Relaxed surfaces of CrFe2P3 (P21/c)

Miller indices refer to the conventional cell with roughly a = 6.1 Å, b = 5.8 Å, c = 8.2 Å, beta = 98.6°. A slab's termination, or an adsorbate's site, needn't be the most stable one. Unless it was free, the lattice is the bulk crystal's, which may come from another functional.

A (11-1) slab (16 Cr, 32 Fe and 48 P atoms), relaxed in r2SCAN:
96
Lattice="8.432 0 0 3.5744 8.7929 0 0 0 28.9073" pbc="T T F"
P 2.229 3.429 7.149
P 3.446 6.327 7.079
P 1.043 0.299 7.23
P 7.537 4.62 7.578
P 8.751 7.618 7.599
P 6.363 1.606 7.68
Cr 8.61 2.461 7.784
Fe 9.83 5.484 7.843
Cr 4.265 2.513 7.865
Fe 10.981 8.31 7.865
Fe 5.514 5.551 7.961
Fe 6.643 8.319 8.003
Fe 6.553 3.329 9.322
Cr 7.735 6.27 9.272
Fe 5.326 0.371 9.385
Fe 2.304 3.339 9.437
Cr 3.469 6.277 9.388
Fe 1.091 0.417 9.491
P 3.216 1.231 9.603
P 4.467 4.185 9.568
P 5.616 7.136 9.62
P 8.664 2.474 10.096
P 9.8 5.399 10.129
P 10.967 8.357 10.148
P 6.248 1.761 11.014
P 7.4 4.692 10.992
P 8.637 7.556 11.068
P 3.159 2.967 11.541
P 1.998 0.011 11.615
P 4.379 5.963 11.58
Fe 5.322 3.835 11.728
Fe 6.522 6.72 11.723
Cr 4.157 0.886 11.754
Cr 8.325 0.914 11.805
Fe 9.503 3.833 11.76
Fe 10.702 6.728 11.761
Cr 3.315 4.628 13.225
Fe 2.13 1.692 13.269
Fe 6.33 1.689 13.286
Cr 7.492 4.641 13.265
Fe 4.506 7.572 13.292
Fe 8.711 7.596 13.318
P 9.64 5.513 13.449
P 8.487 2.565 13.482
P 10.836 8.354 13.466
P 4.247 0.847 14.018
P 5.389 3.768 14.004
P 6.568 6.747 13.977
P 1.853 0.124 14.903
P 2.995 3.045 14.889
P 4.249 5.938 14.931
P 7.187 1.327 15.426
P 8.413 4.331 15.441
P 9.609 7.172 15.458
Fe 0.912 2.203 15.621
Fe 5.113 2.2 15.638
Fe 2.106 5.089 15.59
Fe 6.311 5.113 15.615
Cr 3.325 8.044 15.642
Cr 7.502 8.057 15.682
Fe 6.171 0.059 17.148
Cr 7.35 2.978 17.103
Fe 8.547 5.957 17.146
Fe 1.92 0.057 17.18
Cr 3.086 3.006 17.153
Fe 4.295 5.965 17.185
P 5.245 3.881 17.292
P 6.438 6.722 17.327
P 4.083 0.925 17.366
P 2.18 5.128 17.839
P 0.995 2.131 17.894
P 3.417 7.993 17.915
P 7.01 1.418 18.811
P 8.282 4.328 18.759
P 9.449 7.286 18.778
P 4.027 2.661 19.304
P 5.201 5.549 19.288
P 6.35 8.5 19.339
Fe 6.151 3.475 19.416
Fe 4.939 0.553 19.471
Fe 1.917 3.521 19.522
Cr 7.348 6.408 19.52
Fe 0.69 0.563 19.585
Cr 3.082 6.415 19.635
Fe 4.174 4.366 20.904
Fe 5.303 7.133 20.946
Cr 2.978 1.379 21.042
Fe 8.268 4.375 21.042
Cr 7.065 1.431 21.123
Fe 9.42 7.2 21.065
P 9.312 2.285 21.228
P 2.066 5.067 21.308
P 3.28 8.065 21.329
P 6.2 3.593 21.677
P 5.014 0.463 21.759
P 7.372 6.358 21.829

A (100) slab (16 Cr, 32 Fe and 48 P atoms), relaxed in r2SCAN with the first 40 atoms held:
96
Lattice="10.0437 0 0 3.2853 9.4931 0 0 0 25.8506" pbc="T T F"
P 3.275 1.788 10.671
P 7.817 2.527 10.669
P 9.939 6.535 10.671
P 4.438 7.273 10.669
P 10.261 3.221 11.201
P 4.759 3.959 11.199
P 6.882 7.967 11.201
P 11.424 8.706 11.199
Fe 9.52 1.079 11.439
Fe 2.483 3.931 11.42
Fe 6.141 5.825 11.439
Fe 9.148 8.677 11.42
Cr 3.583 0.378 12.482
Cr 6.515 3.262 12.451
Cr 10.248 5.124 12.482
Cr 3.135 8.008 12.451
P 1.25 0.456 12.684
P 5.848 1.059 12.685
P 7.914 5.203 12.684
P 2.469 5.806 12.685
P 8.315 1.886 13.166
P 2.79 2.514 13.173
P 4.936 6.632 13.166
P 9.455 7.26 13.173
Fe 10.56 2.531 13.431
Fe 4.198 4.441 13.442
Fe 7.18 7.278 13.431
Fe 10.863 9.187 13.442
Fe 4.521 1.807 14.454
Fe 8.203 3.717 14.465
Fe 11.186 6.554 14.454
Fe 4.824 8.464 14.465
P 5.929 3.734 14.722
P 10.448 4.362 14.73
P 12.594 8.481 14.722
P 7.069 9.109 14.73
P 6.25 0.442 15.211
P 0.805 1.045 15.212
P 2.871 5.189 15.211
P 7.469 5.792 15.212
P 7.691 1.315 7.091
P 2.135 2.069 7.099
P 4.312 6.062 7.091
P 8.8 6.816 7.099
Fe 3.437 3.868 7.543
Fe 10.101 8.615 7.543
Fe 9.813 1.959 7.572
Fe 6.434 6.706 7.572
Fe 3.75 1.376 8.498
Fe 7.543 3.093 8.504
Fe 10.415 6.123 8.498
Fe 4.164 7.839 8.504
P 5.298 3.151 8.578
P 9.721 3.985 8.588
P 11.963 7.897 8.578
P 6.341 8.732 8.588
P 5.512 0.015 9.129
P 2.133 4.762 9.129
P 0.163 0.44 9.156
P 6.828 5.186 9.156
Cr 7.855 0.606 9.344
Cr 4.476 5.353 9.344
Cr 1.503 2.538 9.39
Cr 8.168 7.284 9.39
Fe 5.557 1.822 10.478
Fe 8.553 4.661 10.466
Fe 12.222 6.568 10.478
Fe 5.173 9.408 10.466
Cr 8.525 1.123 15.431
Cr 5.146 5.87 15.431
Cr 2.186 2.985 15.471
Cr 8.85 7.731 15.471
Fe 2.593 0.431 16.461
Fe 6.25 2.312 16.506
Fe 9.257 5.178 16.461
Fe 2.871 7.058 16.506
P 8.567 3.028 16.718
P 5.188 7.774 16.718
P 3.945 2.365 16.754
P 10.61 7.111 16.754
Fe 10.346 1.65 17.291
P 10.98 3.772 17.321
Fe 6.966 6.397 17.291
P 7.601 8.518 17.321
Fe 3.193 4.547 17.397
P 5.434 4.597 17.393
Fe 9.857 9.293 17.397
P 12.098 9.344 17.393
Cr 7.293 3.813 18.424
Cr 3.914 8.56 18.424
Cr 4.296 0.98 18.506
Cr 10.961 5.727 18.506
P 1.927 1.005 18.658
P 8.591 5.752 18.658
P 6.467 1.641 18.801
P 3.088 6.388 18.801

A (001) slab (16 Cr, 32 Fe and 48 P atoms), relaxed in r2SCAN with the first 46 atoms held:
96
Lattice="8.4175 0 0 -0.3658 8.424 0 0 0 30.7986" pbc="T T F"
Fe 3.511 2.281 11.956
Fe 7.738 2.269 11.957
Fe 3.346 6.481 11.957
Fe 7.536 6.494 11.956
P 1.386 3.221 12.462
P 5.411 7.433 12.462
P 3.464 0.202 12.845
P 7.489 4.414 12.845
Fe 1.339 1.141 13.351
Fe 5.529 1.153 13.35
Fe 1.138 5.366 13.35
Fe 5.365 5.353 13.351
P 4.437 3.19 13.839
P 0.046 7.402 13.839
P 7.638 1.323 14.162
P 3.246 5.535 14.162
Cr 2.281 3.414 14.653
Cr 6.533 3.381 14.68
Cr 2.141 7.593 14.68
Cr 6.307 7.626 14.653
P 4.582 0.181 15.242
P 0.19 4.393 15.242
P 2.231 1.306 15.556
P 6.257 5.518 15.556
Fe 0.143 2.285 16.023
Fe 4.335 2.294 15.992
Fe -0.057 6.506 15.992
Fe 4.169 6.497 16.023
P 7.694 0.186 16.518
P 3.303 4.398 16.518
P 6.396 2.447 16.891
P 2.004 6.659 16.891
Fe 1.338 0.34 17.418
Fe 5.53 0.348 17.386
Fe 1.138 4.56 17.386
Fe 5.364 4.552 17.418
P 3.442 1.327 17.853
P 7.468 5.539 17.853
P 1.091 2.453 18.167
P 5.117 6.665 18.167
Cr 3.166 3.465 18.729
Cr 7.191 7.677 18.729
Cr 7.418 3.431 18.756
Cr 3.026 7.643 18.756
P 6.452 1.311 19.247
P 2.061 5.523 19.247
P 3.611 1.139 7.268
P 7.637 5.351 7.268
Fe 3.472 3.161 8.102
Fe 7.633 3.27 8.106
Fe 7.498 7.374 8.102
Fe 3.241 7.482 8.106
P 6.876 0.989 8.287
P 2.484 5.201 8.287
P 5.544 3.39 8.689
P 1.152 7.602 8.689
Fe 4.69 1.143 9.266
Fe 0.299 5.355 9.266
Fe 0.429 1.105 9.405
Fe 4.455 5.317 9.405
P 2.498 2.104 9.713
P 6.523 6.316 9.713
P 0.284 3.238 10.088
P 4.31 7.45 10.088
Cr 6.733 0.055 10.599
Cr 2.341 4.267 10.599
Cr 2.569 0.011 10.654
Cr 6.594 4.223 10.654
P 5.63 2.104 11.126
P 1.238 6.316 11.126
P 0.401 0.205 11.496
P 4.427 4.417 11.496
P 5.258 3.625 19.609
P 0.866 7.837 19.609
Fe 4.332 1.491 20.015
Fe -0.06 5.703 20.015
Fe 0.153 1.458 20.067
Fe 4.179 5.67 20.067
P 2.216 2.43 20.601
P 6.241 6.642 20.601
P -0.031 3.649 20.945
P 3.995 7.861 20.945
Fe 6.426 0.384 21.275
Fe 2.034 4.596 21.275
Fe 2.155 0.339 21.48
Fe 6.181 4.551 21.48
P 5.288 2.331 21.97
P 0.897 6.543 21.97
P -0.015 0.574 22.412
P 4.011 4.786 22.412
Cr 7.425 2.635 22.704
Cr 3.034 6.847 22.704
Cr 3.137 2.572 22.76
Cr 7.163 6.784 22.76
P 3.13 0.471 23.617
P 7.156 4.683 23.617

A (111) slab (16 Cr, 32 Fe and 48 P atoms), relaxed in r2SCAN:
96
Lattice="8.432 0 0 3.2092 9.5172 0 0 0 28.4246" pbc="T T F"
P 5.156 9.305 7.123
P 5.077 1.164 7.641
P 4.072 4.864 7.601
Fe 5.078 6.939 7.735
Cr 3.043 8.589 7.777
Cr 7.253 8.576 7.795
Fe 9.351 6.81 7.871
P 7.147 6.228 7.977
P 7.294 3.676 8.334
P 1.976 4.951 8.581
Fe 2.951 1.26 8.8
P 9.363 8.887 8.783
Fe 7.074 1.413 8.866
Fe 5.079 3.084 8.93
P 0.791 0.761 9.144
Fe 9.28 3.015 9.133
P 4.067 7.596 9.597
Cr 8.197 5.234 9.881
Cr 3.942 5.266 9.942
P 2.943 3.138 10.046
P 7.004 9.029 10.02
Fe 10.344 6.93 10.113
Fe 6.168 6.912 10.161
P 6.059 4.604 10.528
P 6.048 2.025 10.776
Fe 4.928 9.154 11.087
Fe 9.139 9.183 11.094
Cr 8.186 1.34 11.289
Cr 3.9 1.35 11.349
P 9.096 3.489 11.289
P 8.294 7.068 11.26
P 11.215 8.529 11.679
P 2.867 5.845 11.981
Fe 2.739 3.541 12.344
Fe 6.957 3.51 12.344
P 5.883 7.373 12.366
P 1.813 1.449 12.471
Fe 4.967 5.28 12.533
Fe 9.174 5.317 12.528
P 4.833 2.954 12.858
P 4.912 0.323 13.15
Cr 3.777 7.467 13.488
Cr 7.965 7.5 13.515
P 7.852 1.754 13.563
P 7.022 5.362 13.614
Fe 5.965 9.174 13.749
Fe 10.199 9.158 13.73
P 10.069 6.809 14.115
P 1.666 4.222 14.31
Fe 1.537 1.872 14.696
Fe 5.77 1.856 14.676
P 4.714 5.668 14.812
Cr 3.77 3.53 14.91
Cr 7.958 3.564 14.937
P 3.884 9.276 14.862
P 3.614 1.19 15.275
P 6.903 8.077 15.567
Fe 2.561 5.713 15.897
Fe 6.768 5.751 15.892
P 6.713 0.064 15.954
P 5.852 3.658 16.059
Fe 4.779 7.521 16.082
Fe 8.997 7.489 16.081
P 8.868 5.186 16.445
P 8.952 2.501 16.747
Cr 0.34 0.173 17.136
Cr 4.627 0.163 17.076
P 2.64 7.541 17.137
P 3.441 3.963 17.165
Fe 2.597 1.848 17.331
Fe 6.808 1.876 17.338
P 5.688 9.005 17.65
P 5.676 6.426 17.898
Fe 1.392 4.1 18.312
Fe 5.567 4.118 18.264
P 4.731 2.001 18.406
P 8.792 7.892 18.379
Cr 3.539 5.796 18.544
Cr 7.793 5.764 18.483
P 7.668 3.435 18.828
P 7.735 0.752 19.281
Fe 10.887 8.015 19.292
Fe 6.656 7.946 19.495
Fe 1.452 0.1 19.56
Fe 5.575 0.253 19.625
P 2.372 2.143 19.642
P 9.759 6.079 19.844
P 4.441 7.354 20.091
P 4.588 4.802 20.448
Cr 8.693 2.441 20.648
Cr 4.482 2.454 20.631
Fe 2.385 4.22 20.555
Fe 6.657 4.091 20.69
P 3.449 0.349 20.785
P 7.664 6.166 20.824
P 6.579 1.725 21.302
